Relaxed structures: P63/mmc Sr(10-10) on Pbcn Mo2C(111)

5 cells of Sr(10-10) on 3 of Mo2C(111), with [1-213] along [01-1]; the film is strained by +1.1% and −4.0% in the plane and +0.7% along its normal. The learned potential PET-MAD placed the film on the substrate, for up to three pairs of terminations. DFT then relaxed up to 6 Å on each side of the interface, with the rest of the substrate held and the rest of the film rigid, and the same atoms of each slab alone.

The interface (C48Mo96Sr40), relaxed in r2SCAN+rVV10:
184
Lattice="3.8578 6.985 0 -17.2283 6.985 0 0 0 38.4" pbc="T T F"
Mo -5.231 4.07 6.699
Mo 1.798 4.07 6.699
Mo -8.402 11.055 6.699
Mo -3.083 2.787 6.984
Mo -13.282 9.771 6.984
Mo -6.253 9.771 6.984
Mo -0.031 2.372 7.453
Mo -10.231 9.357 7.453
Mo -3.202 9.357 7.453
C 0.052 0.264 7.581
C -8.534 3.855 7.596
C -1.505 3.855 7.596
C -10.147 7.248 7.581
C -3.119 7.249 7.581
C -11.705 10.84 7.596
Mo -15.133 7.359 7.744
Mo -8.104 7.359 7.744
Mo -1.076 7.359 7.744
Mo -12.152 7.141 8.119
Mo -5.123 7.141 8.119
Mo 1.906 7.141 8.119
Mo -9.973 5.262 8.271
Mo -2.944 5.262 8.271
Mo -13.144 12.247 8.271
C -12.103 5.098 8.439
C -5.074 5.098 8.439
C 1.955 5.098 8.439
C -3.447 1.587 8.54
C -13.647 8.572 8.54
C -6.618 8.572 8.54
Mo -7.187 5.016 8.704
Mo -0.158 5.016 8.704
Mo -10.358 12.001 8.704
Mo -4.923 3.032 9.046
Mo -15.123 10.017 9.046
Mo -8.094 10.017 9.046
Mo -1.957 2.724 9.524
Mo -12.157 9.709 9.524
Mo -5.128 9.709 9.524
Mo 0.206 0.863 9.778
Mo -9.994 7.848 9.778
Mo -2.965 7.848 9.778
Mo -14.128 7.536 10.315
Mo -7.099 7.536 10.315
Mo -0.07 7.536 10.315
Mo -11.925 5.628 10.518
Mo -4.897 5.628 10.518
Mo 2.132 5.628 10.518
C -6.975 5.464 10.756
C 0.054 5.464 10.756
C -15.592 8.974 10.812
C -8.563 8.974 10.812
C -1.534 8.974 10.812
C -10.146 12.449 10.756
Mo -9.061 5.326 10.948
Mo -2.032 5.326 10.948
Mo -12.232 12.311 10.948
Mo -6.821 3.455 11.348
Mo 0.208 3.455 11.348
Mo -9.992 10.44 11.348
C -1.868 3.302 11.542
C -10.477 6.793 11.531
C -3.448 6.793 11.531
C 3.581 6.793 11.531
C -12.068 10.287 11.542
C -5.039 10.287 11.542
Mo -3.938 3.176 11.781
Mo -14.138 10.161 11.781
Mo -7.109 10.161 11.781
Mo -1.744 1.235 12.013
Mo -11.943 8.22 12.013
Mo -4.914 8.22 12.013
Mo -16.04 7.922 12.528
Mo -9.011 7.922 12.528
Mo -1.982 7.922 12.528
Mo -13.866 6.086 12.793
Mo -6.848 6.073 12.81
Mo 0.194 6.08 12.802
Mo -10.96 5.764 13.293
Mo -3.928 5.773 13.3
Mo 3.094 5.77 13.3
Mo -8.751 3.841 13.576
Mo -1.724 3.838 13.582
Mo -11.923 10.821 13.571
C -3.802 3.715 13.821
C -12.401 7.228 13.778
C -5.381 7.217 13.785
C 1.651 7.234 13.787
C -13.999 10.704 13.813
C -6.969 10.697 13.82
Mo -5.882 3.592 14.003
Mo 1.147 3.599 13.978
Mo -9.057 10.579 13.976
Mo -13.849 8.675 14.347
Mo -3.659 1.691 14.378
Mo -6.825 8.671 14.374
C -15.948 8.534 14.523
C -8.921 8.531 14.532
C -10.49 12.015 14.545
C -7.322 5.011 14.593
C -0.279 5.021 14.571
C -1.887 8.545 14.565
Mo -0.788 1.458 14.788
Mo -10.992 8.438 14.783
Mo -3.956 8.43 14.797
Mo -15.815 6.442 15.017
Mo -8.794 6.437 15.026
Mo -1.74 6.441 15.013
Mo -12.865 6.193 15.549
Mo -5.854 6.2 15.576
Mo 1.209 6.205 15.569
Mo -13.839 11.319 15.847
Mo -3.64 4.333 15.869
Mo -6.822 11.313 15.855
Mo -10.931 11.031 16.343
Mo -7.764 4.048 16.411
Mo -0.712 4.054 16.381
Mo -15.775 9.04 16.506
Mo -8.782 9.052 16.509
Mo -1.734 9.049 16.591
C -0.599 2.024 16.938
C -2.201 5.449 16.899
C -9.267 5.455 16.911
C -3.841 8.995 16.874
C -12.436 12.416 16.917
Mo -2.688 1.864 17.024
Mo -12.956 8.811 16.977
Mo -5.964 8.82 17.022
C -10.851 9.041 16.982
Mo -3.711 6.912 17.163
Mo 3.333 6.942 17.212
Mo -10.736 6.986 17.188
Mo -14.833 6.735 17.511
Mo -7.771 6.713 17.538
Mo -0.743 6.766 17.529
C -4.118 3.244 17.714
Mo 1.417 4.719 17.741
C -12.757 6.837 17.715
C -14.419 10.179 17.692
C -7.414 10.202 17.691
Mo -8.846 11.697 17.728
Mo -5.607 4.66 17.804
C -5.697 6.808 17.805
C 1.312 6.862 17.791
Sr -12.536 11.214 19.298
Sr -9.847 4.724 19.375
Sr -2.427 4.738 19.397
Sr -3.805 9.034 19.545
Sr 0.72 2.174 19.605
Sr -9.023 9.032 19.7
Sr -4.37 1.959 19.976
Sr -13.006 6.977 20.359
Sr -6.203 6.334 20.541
Sr 1.829 6.409 20.465
Sr -1.723 3.391 23.168
Sr -14.706 10.337 23.231
Sr -6.341 10.379 23.153
Sr -10.579 10.486 23.157
Sr -5.994 3.417 23.32
Sr -16.694 6.936 24.358
Sr -12.477 6.937 24.358
Sr -8.26 6.937 24.358
Sr -4.042 6.937 24.358
Sr 0.175 6.937 24.358
Sr -8.08 3.444 26.845
Sr -3.863 3.444 26.845
Sr 0.355 3.444 26.845
Sr -12.656 10.429 26.845
Sr -8.439 10.429 26.845
Sr -14.59 6.935 28.127
Sr -10.373 6.935 28.127
Sr -6.156 6.935 28.127
Sr -1.939 6.935 28.127
Sr 2.279 6.935 28.127
Sr -5.966 3.441 30.534
Sr -1.748 3.441 30.534
Sr -14.76 10.426 30.534
Sr -10.542 10.426 30.534
Sr -6.325 10.426 30.534
Sr -16.69 6.933 31.773
Sr -12.473 6.933 31.773
Sr -8.256 6.933 31.773
Sr -4.039 6.933 31.773
Sr 0.179 6.933 31.773

The strained slab of P63/mmc Sr(10-10) alone (Sr40), relaxed in r2SCAN+rVV10:
40
Lattice="3.8578 6.985 0 -17.2283 6.985 0 0 0 25.6" pbc="T T F"
Sr -3.848 3.199 6.623
Sr 0.369 3.199 6.623
Sr -12.642 10.184 6.623
Sr -8.425 10.184 6.623
Sr -4.207 10.184 6.623
Sr -14.567 6.692 7.869
Sr -10.35 6.692 7.869
Sr -6.133 6.692 7.869
Sr -1.915 6.692 7.869
Sr 2.302 6.692 7.869
Sr -5.967 3.201 10.267
Sr -1.75 3.201 10.267
Sr -14.761 10.186 10.267
Sr -10.544 10.186 10.267
Sr -6.327 10.186 10.267
Sr -12.467 6.695 11.562
Sr -8.249 6.695 11.562
Sr -4.032 6.695 11.562
Sr 0.185 6.695 11.562
Sr -12.826 13.68 11.562
Sr -3.852 3.202 14.048
Sr 0.365 3.202 14.048
Sr -12.646 10.187 14.048
Sr -8.429 10.187 14.048
Sr -4.212 10.187 14.048
Sr -14.58 6.694 15.33
Sr -10.363 6.694 15.33
Sr -6.146 6.694 15.33
Sr -1.929 6.694 15.33
Sr 2.289 6.694 15.33
Sr -5.955 3.199 17.738
Sr -1.738 3.199 17.738
Sr -14.749 10.184 17.738
Sr -10.532 10.184 17.738
Sr -6.315 10.184 17.738
Sr -12.463 6.691 18.977
Sr -8.246 6.691 18.977
Sr -4.029 6.691 18.977
Sr 0.189 6.691 18.977
Sr -12.822 13.676 18.977

The interface (C48Mo96Sr40), relaxed in r2SCAN+rVV10:
184
Lattice="3.8578 6.985 0 -17.2283 6.985 0 0 0 38.4" pbc="T T F"
Mo -2.902 2.591 6.654
Mo -13.102 9.576 6.654
Mo -6.073 9.576 6.654
Mo -0.145 2.232 7.173
Mo -10.344 9.217 7.173
Mo -3.316 9.217 7.173
C 0.075 0.135 7.26
C -8.504 3.864 7.275
C -1.476 3.864 7.275
C -10.124 7.12 7.26
C -3.095 7.12 7.26
C -11.675 10.849 7.275
Mo -15.123 7.329 7.396
Mo -8.094 7.329 7.396
Mo -1.065 7.329 7.396
Mo -12.147 7.088 7.787
Mo -5.119 7.088 7.787
Mo 1.91 7.088 7.787
C -12.101 5.043 8.047
C -5.073 5.043 8.047
C 1.956 5.043 8.047
Mo -10.024 5.161 7.978
Mo -2.996 5.161 7.978
Mo -13.195 12.146 7.978
C -3.456 1.562 8.228
C -13.655 8.547 8.228
C -6.627 8.547 8.228
Mo -7.115 4.963 8.376
Mo -0.087 4.963 8.376
Mo -10.286 11.948 8.376
Mo -4.967 3.029 8.587
Mo -15.166 10.014 8.587
Mo -8.138 10.014 8.587
Mo -1.948 2.705 9.191
Mo -12.148 9.69 9.191
Mo -5.119 9.69 9.191
Mo 0.227 0.842 9.427
Mo -9.973 7.827 9.427
Mo -2.944 7.827 9.427
Mo -14.14 7.524 9.973
Mo -7.112 7.524 9.973
Mo -0.083 7.524 9.973
Mo -11.927 5.603 10.209
Mo -4.899 5.603 10.209
Mo 2.13 5.603 10.209
C -6.976 5.456 10.409
C 0.053 5.456 10.409
C -15.574 9.003 10.413
C -8.545 9.003 10.413
C -1.516 9.003 10.413
C -10.147 12.441 10.409
Mo -9.062 5.32 10.607
Mo -2.033 5.32 10.607
Mo -12.233 12.305 10.607
Mo -6.815 3.44 10.985
Mo 0.213 3.44 10.985
Mo -9.986 10.425 10.985
C -1.867 3.301 11.205
C -10.479 6.792 11.187
C -3.451 6.792 11.187
C 3.578 6.792 11.187
C -12.066 10.286 11.205
C -5.038 10.286 11.205
Mo -3.946 3.185 11.415
Mo -14.145 10.17 11.415
Mo -7.117 10.17 11.415
Mo -1.731 1.244 11.682
Mo -11.931 8.229 11.682
Mo -4.902 8.229 11.682
Mo -16.04 7.922 12.176
Mo -9.011 7.922 12.176
Mo -1.982 7.922 12.176
Mo -13.872 6.069 12.437
Mo -6.843 6.069 12.437
Mo 0.185 6.069 12.437
Mo -3.921 5.776 12.95
Mo -10.95 5.783 12.955
Mo 3.109 5.775 12.952
Mo -8.742 3.845 13.228
Mo -1.72 3.84 13.227
Mo -11.919 10.827 13.222
C -3.806 3.704 13.435
C -12.402 7.221 13.433
C -5.368 7.219 13.429
C 1.66 7.213 13.441
C -14.012 10.689 13.428
C -6.976 10.704 13.426
Mo -5.887 3.593 13.628
Mo 1.134 3.58 13.646
Mo -9.06 10.578 13.629
Mo -3.635 1.685 13.998
Mo -13.845 8.669 13.993
Mo -6.81 8.677 13.965
C -7.321 5.027 14.248
C -0.301 5.024 14.231
C -15.926 8.543 14.223
C -8.905 8.54 14.177
C -1.861 8.545 14.199
C -10.494 12.017 14.224
Mo -3.941 8.429 14.428
Mo -0.78 1.432 14.473
Mo -10.979 8.421 14.452
Mo -15.805 6.468 14.68
Mo -8.772 6.477 14.687
Mo -1.74 6.477 14.7
Mo -12.876 6.189 15.221
Mo -5.833 6.195 15.213
Mo 1.179 6.169 15.216
Mo -3.712 4.332 15.442
Mo -13.896 11.295 15.438
Mo -6.866 11.315 15.434
Mo -0.752 3.997 16.015
Mo -10.929 10.999 16.01
Mo -7.759 4.042 16.06
Mo -8.73 9.073 16.177
Mo -1.74 9.083 16.202
Mo -15.776 9.034 16.259
C -9.258 5.472 16.504
C -2.247 5.452 16.492
Mo -5.847 8.859 16.514
C -12.423 12.446 16.46
C -0.621 1.976 16.57
Mo -12.846 8.828 16.646
C -10.775 8.982 16.558
C -3.771 9.009 16.591
Mo -2.72 1.833 16.677
Mo -10.758 6.928 16.903
Mo 3.28 6.901 16.915
Mo -3.714 6.966 16.914
C -4.257 3.211 17.329
Mo -14.819 6.693 17.322
Mo -0.771 6.702 17.261
Mo -7.804 6.774 17.261
Mo 1.436 4.714 17.434
C -5.762 6.952 17.421
C -7.404 10.116 17.442
C -14.391 10.152 17.36
Mo -8.809 11.76 17.385
Mo -5.617 4.842 17.478
C -12.78 6.915 17.523
C 1.267 6.853 17.47
Mo -12.976 11.402 18.023
Mo -9.872 4.406 18.06
Mo -2.845 4.396 18.058
Sr -9.908 9.389 19.208
Sr -0.578 2.44 19.252
Sr -5.322 2.251 19.537
Sr -5.653 8.585 19.634
Sr -14.143 9.08 19.76
Sr -11.771 6.054 20.273
Sr 1.095 6.171 20.265
Sr -7.758 5.522 20.498
Sr -12.049 12.8 20.724
Sr -3.146 5.822 20.773
Sr -3.03 2.471 23.125
Sr -7.655 9.574 23.074
Sr -11.843 9.463 23.222
Sr 1.114 2.592 23.273
Sr -3.421 9.454 23.313
Sr -13.794 6.055 24.433
Sr -9.577 6.055 24.433
Sr -5.36 6.055 24.433
Sr -1.142 6.055 24.433
Sr 3.075 6.055 24.433
Sr -5.18 2.563 26.919
Sr -0.963 2.563 26.919
Sr -13.974 9.548 26.919
Sr -9.757 9.548 26.919
Sr -5.539 9.548 26.919
Sr -11.69 6.054 28.201
Sr -7.473 6.054 28.201
Sr -3.256 6.054 28.201
Sr 0.961 6.054 28.201
Sr -12.05 13.039 28.201
Sr -3.066 2.56 30.609
Sr 1.151 2.56 30.609
Sr -11.86 9.545 30.609
Sr -7.642 9.545 30.609
Sr -3.425 9.545 30.609
Sr -13.79 6.051 31.848
Sr -9.573 6.051 31.848
Sr -5.356 6.051 31.848
Sr -1.139 6.051 31.848
Sr 3.078 6.051 31.848

The interface (C48Mo96Sr40), relaxed in r2SCAN+rVV10:
184
Lattice="3.8578 6.985 0 -17.2283 6.985 0 0 0 38.4" pbc="T T F"
C 0.022 0.194 6.734
Mo -0.17 2.314 6.724
C -10.177 7.179 6.734
C -3.148 7.178 6.734
Mo -10.37 9.299 6.724
Mo -3.341 9.299 6.724
C -8.517 3.854 6.866
C -1.489 3.854 6.866
Mo -15.118 7.289 6.899
Mo -8.09 7.289 6.899
Mo -1.061 7.289 6.899
C -11.688 10.839 6.866
Mo -12.178 7.086 7.334
Mo -5.149 7.086 7.334
Mo 1.879 7.086 7.334
C -3.484 1.608 7.478
C -12.06 5.015 7.544
C -5.032 5.015 7.544
C 1.997 5.015 7.544
Mo -9.977 5.192 7.5
Mo -2.949 5.193 7.5
C -13.684 8.593 7.478
C -6.655 8.593 7.478
Mo -13.148 12.177 7.5
Mo -7.101 5.028 7.875
Mo -0.072 5.028 7.875
Mo -10.272 12.013 7.875
Mo -4.954 2.986 8.067
Mo -15.153 9.971 8.067
Mo -8.125 9.971 8.067
Mo -2.056 2.689 8.577
Mo -12.256 9.674 8.577
Mo -5.227 9.674 8.577
Mo 0.218 0.824 8.898
Mo -9.982 7.809 8.898
Mo -2.953 7.809 8.898
Mo -14.13 7.541 9.414
Mo -7.101 7.541 9.414
Mo -0.072 7.541 9.414
Mo -11.929 5.606 9.69
Mo -4.9 5.606 9.69
Mo 2.129 5.606 9.69
C -6.977 5.465 9.888
C 0.052 5.465 9.888
C -15.575 8.999 9.87
C -8.546 8.999 9.87
C -1.517 8.999 9.87
C -10.148 12.45 9.888
Mo -9.069 5.305 10.075
Mo -2.04 5.305 10.075
Mo -12.24 12.29 10.075
Mo -6.815 3.433 10.456
Mo 0.214 3.433 10.456
Mo -9.986 10.418 10.456
C -1.863 3.28 10.627
C -12.063 10.264 10.627
C -5.034 10.264 10.627
C -10.475 6.79 10.657
C -3.446 6.79 10.657
C 3.583 6.79 10.657
Mo -3.937 3.183 10.871
Mo -14.136 10.167 10.871
Mo -7.107 10.167 10.871
Mo -1.728 1.25 11.147
Mo -11.928 8.235 11.147
Mo -4.899 8.235 11.147
Mo -16.04 7.922 11.635
Mo -9.011 7.922 11.635
Mo -1.982 7.922 11.635
Mo -13.872 6.069 11.896
Mo -6.843 6.069 11.896
Mo 0.185 6.069 11.896
Mo -10.95 5.776 12.434
Mo -3.926 5.772 12.438
Mo 3.112 5.774 12.429
Mo -8.772 3.821 12.67
Mo -1.743 3.822 12.667
Mo -11.94 10.813 12.662
C -3.817 3.698 12.898
C -12.425 7.209 12.907
C -5.394 7.208 12.912
C 1.636 7.206 12.909
C -14.017 10.682 12.891
C -6.987 10.685 12.898
Mo -5.893 3.567 13.092
Mo 1.132 3.568 13.081
Mo -9.065 10.55 13.082
Mo -3.651 1.683 13.483
Mo -13.852 8.668 13.48
Mo -6.821 8.666 13.485
C -7.33 5.049 13.641
C -0.301 5.051 13.64
C -10.495 12.032 13.636
C -15.939 8.536 13.676
C -8.912 8.529 13.674
C -1.88 8.528 13.676
Mo -0.791 1.402 13.912
Mo -10.992 8.381 13.923
Mo -3.961 8.379 13.928
Mo -15.817 6.47 14.149
Mo -8.792 6.462 14.172
Mo -1.778 6.459 14.154
Mo -12.878 6.147 14.677
Mo -5.849 6.14 14.681
Mo 1.181 6.152 14.673
Mo -3.719 4.274 14.941
Mo -13.92 11.281 14.916
Mo -6.882 11.29 14.922
Mo -7.807 4.012 15.381
Mo -0.802 4.015 15.371
Mo -10.974 11.004 15.377
Mo -15.742 9.065 15.723
Mo -8.729 9.065 15.714
Mo -1.68 9.07 15.71
C -2.281 5.439 15.948
C -12.463 12.44 15.92
C -0.62 1.981 15.996
C -9.288 5.447 15.963
C -10.831 8.959 16.002
C -3.797 8.951 15.997
Mo -2.727 1.763 16.162
Mo -12.934 8.734 16.151
Mo -5.928 8.744 16.152
Mo 3.332 6.944 16.331
Mo -10.737 6.934 16.355
Mo -3.693 6.937 16.382
Mo -0.693 6.57 16.727
Mo -14.801 6.627 16.779
Mo -7.765 6.654 16.768
C -5.72 6.745 16.849
C -14.358 10.167 16.81
C -7.354 10.171 16.832
C -4.154 3.147 16.899
C -12.76 6.777 16.909
C 1.337 6.78 16.915
Mo -8.85 11.621 17.01
Mo -5.621 4.618 17.095
Mo 1.419 4.644 17.11
Mo -12.9 11.341 17.543
Mo -9.7 4.28 17.552
Mo -2.681 4.329 17.591
Mo -0.501 3.035 17.773
Mo -10.851 9.982 17.801
Mo -3.711 9.967 17.788
Sr -1.14 8.591 19.075
Sr -14.591 9.04 19.195
Sr -8.174 9.191 19.207
Sr -5.012 7.426 19.328
Sr -11.518 6.635 19.438
Sr 2.688 7.291 19.409
Sr 0.205 4.768 20.409
Sr -7.841 4.853 20.419
Sr -11.31 11.926 20.437
Sr -3.45 4.456 20.814
Sr -11.61 8.511 23.024
Sr -3.054 8.461 22.969
Sr -15.859 8.473 23.149
Sr -7.327 8.476 23.137
Sr -2.782 1.384 23.199
Sr -9.358 5.01 24.379
Sr -5.141 5.01 24.379
Sr -0.924 5.01 24.379
Sr -13.935 11.995 24.379
Sr -9.717 11.995 24.379
Sr -0.744 1.517 26.865
Sr -13.755 8.502 26.865
Sr -9.538 8.502 26.865
Sr -5.32 8.502 26.865
Sr -1.103 8.502 26.865
Sr -11.472 5.009 28.147
Sr -7.255 5.009 28.147
Sr -3.037 5.009 28.147
Sr 1.18 5.009 28.147
Sr -11.831 11.994 28.147
Sr -2.847 1.514 30.555
Sr -15.858 8.499 30.555
Sr -11.641 8.499 30.555
Sr -7.424 8.499 30.555
Sr -3.206 8.499 30.555
Sr -9.354 5.006 31.794
Sr -5.137 5.006 31.794
Sr -0.92 5.006 31.794
Sr -13.931 11.991 31.794
Sr -9.714 11.991 31.794
